Relaxed structures: In0.5625Ga0.4375As/In0.375Al0.4375Ga0.1875As0.0625P0.9375 on In0.25Al0.75As(001)

Each layer is strained to the substrate's lattice, and an alloy is one quasirandom cell.

Bulk In0.5625Ga0.4375As, strained in its (001) plane (16 As, 7 Ga and 9 In atoms), relaxed in r2SCAN+rVV10:
32
Lattice="8.1614 0 0 0 8.1614 0 0 0 12.0399" pbc="T T T"
Ga 4.123 4.119 0.805
In 8.13 4.114 0.801
In 4.117 8.124 0.811
In 8.12 8.114 0.811
As 2.137 4.185 2.231
As 6.034 4.083 2.344
As 2.038 8.052 2.375
As 6.118 0.004 2.487
In 2.054 2.089 3.788
Ga 6.102 2.095 3.8
Ga 2.058 6.064 3.779
Ga 6.105 6.073 3.789
As 0 6.017 5.157
As 4.081 6.031 5.183
As 4.183 2.134 5.293
As 8.055 2.142 5.267
Ga 4.115 4.119 6.708
Ga 8.125 4.117 6.705
In 4.116 8.127 6.723
In 8.118 8.125 6.721
As 2.042 4.086 8.042
As 6.118 4.185 8.161
As 2.047 0.008 8.254
As 6.105 8.059 8.373
In 2.064 6.062 9.75
In 2.067 2.11 9.756
In 6.099 2.1 9.762
Ga 6.101 6.062 9.752
As 8.058 6.104 11.192
As 0.006 2.041 11.315
As 4.189 6.013 11.289
As 4.082 2.148 11.413

Bulk In0.375Al0.4375Ga0.1875As0.0625P0.9375, strained in its (001) plane (7 Al, 1 As, 3 Ga, 6 In and 15 P atoms), relaxed in r2SCAN+rVV10:
32
Lattice="8.1614 0 0 0 8.1614 0 0 0 10.9361" pbc="T T T"
In 0.034 0.035 0.633
Al 4.045 0.032 0.638
Ga 0.023 4.045 0.636
Al 4.055 4.049 0.635
P 6.129 4.078 1.851
P 2.027 3.969 1.964
P 6.02 8.16 1.956
P 2.14 0.108 2.073
Al 2.037 2.072 3.414
In 6.123 2.078 3.405
In 2.035 6.087 3.417
In 6.126 6.079 3.405
P 0.1 2.047 4.831
P 3.974 2.163 4.775
P 4.088 6.01 4.891
P 8.155 6.12 4.942
In 4.084 0.039 6.177
Ga 8.158 0.035 6.181
Ga 0.031 4.051 6.198
Al 4.057 4.051 6.195
P 6.112 3.97 7.438
P 2.057 4.078 7.543
P 6.22 0.108 7.552
As 1.942 8.158 7.67
Al 2.042 2.118 8.919
Al 6.126 2.078 8.876
Al 2.042 6.037 8.93
In 6.117 6.083 8.886
P 8.157 2.158 10.149
P 4.088 2.048 10.211
P 0.099 6.005 10.263
P 3.976 6.114 10.325

A superlattice of the two layers (10 Al, 25 As, 15 Ga, 23 In and 23 P atoms), relaxed in r2SCAN:
96
Lattice="8.1614 0 0 0 8.1614 0 0 0 34.468" pbc="T T T"
In 8.157 0.01 0.838
Ga 4.078 4.08 0.84
In 8.157 4.073 0.783
In 4.078 0.008 0.865
As 6.041 4.058 2.322
As 2.116 4.155 2.284
As 2.028 8.077 2.447
As 6.125 0.026 2.482
Ga 6.103 2.099 3.818
Ga 2.048 6.058 3.799
Ga 6.107 6.069 3.764
In 2.046 2.092 3.865
As 4.089 6.029 5.182
As 8.147 6.018 5.167
As 4.196 2.134 5.326
As 8.037 2.142 5.308
Ga 4.119 4.126 6.725
Ga 8.117 4.124 6.723
In 4.118 8.118 6.743
In 8.109 8.119 6.744
As 2.038 4.093 8.053
As 6.117 4.189 8.18
As 2.042 0.01 8.273
As 6.103 8.059 8.399
In 2.061 2.119 9.775
In 6.104 2.106 9.781
In 2.056 6.063 9.769
Ga 6.104 6.058 9.769
As 8.051 6.085 11.218
As 4.189 6.009 11.289
As 0.002 2.057 11.35
As 4.083 2.157 11.424
In 4.124 8.119 12.837
Ga 4.126 4.13 12.857
In 8.116 4.119 12.906
In 8.108 8.107 12.857
As 2.159 4.203 14.294
As 5.999 4.096 14.442
As 2.044 8.032 14.382
As 6.106 8.152 14.533
In 2.091 2.063 15.776
Ga 2.088 6.087 15.84
Ga 6.063 2.07 15.855
Ga 6.067 6.095 15.896
As 8.084 2.141 17.209
As 0.021 6.016 17.183
As 4.05 6.125 17.345
As 4.15 2.03 17.377
Ga 0.003 4.077 18.669
Al 4.069 4.075 18.727
In 0.007 8.16 18.68
Al 4.073 0.001 18.76
P 6.14 4.101 19.939
P 2.011 3.988 20.01
P 2.121 0.093 20.129
P 6.037 8.141 20.073
Al 2.03 2.075 21.46
In 6.133 2.086 21.478
In 2.029 6.085 21.495
In 6.136 6.073 21.521
P 3.968 2.168 22.832
P 0.109 2.049 22.901
P 4.079 6.01 22.976
P 0.006 6.116 23.037
In 4.08 0.048 24.25
Ga 0.002 0.038 24.256
Ga 0.039 4.046 24.278
Al 4.054 4.046 24.27
P 6.117 3.967 25.51
P 6.224 0.109 25.622
P 2.058 4.074 25.622
As 1.942 8.159 25.749
Al 6.137 2.077 26.948
Al 2.041 2.118 26.993
Al 2.04 6.034 27.006
In 6.129 6.083 26.959
P 0.003 2.156 28.235
P 4.092 2.05 28.259
P 0.106 6.004 28.359
P 3.981 6.111 28.384
Al 4.049 0.038 29.612
Al 4.062 4.042 29.621
In 0.051 0.039 29.668
Ga 0.032 4.038 29.67
P 6.001 0.011 30.939
P 6.112 4.063 30.86
P 2.065 3.959 30.98
P 2.184 0.119 31.082
Al 2.088 2.072 32.448
In 6.074 2.066 32.422
In 2.092 6.089 32.41
In 6.075 6.091 32.372
P 0.096 2.026 33.752
P 8.145 6.138 33.803
P 3.985 2.147 33.908
P 4.104 6.02 33.957
